Relaxed structures from a DFT study of gaseous TeOCl; name: chlorooxotellurium

They can include metastable forms and fragments. An ion may have rearranged or come apart. Learned potentials proposed many of the starting structures.

The neutral form of TeOCl (1 Cl, 1 O and 1 Te atoms, doublet), relaxed in ωB97X-D3(BJ):
3
pbc="F F F"
Te 0.75 -0.412 0.055
O -0.548 -1.124 -0.948
Cl -0.202 1.536 0.892

The cation of TeOCl (1 Cl, 1 O and 1 Te atoms, charge +1, singlet), relaxed in ωB97X-D3(BJ):
3
pbc="F F F"
Te 0.709 -0.411 0.036
O -0.596 -1.069 -0.911
Cl -0.113 1.48 0.875

The anion of TeOCl (1 Cl, 1 O and 1 Te atoms, charge -1, singlet), relaxed in ωB97X-D3(BJ):
3
pbc="F F F"
Te 0.766 -0.457 0.05
O -0.564 -1.178 -0.994
Cl -0.201 1.635 0.944
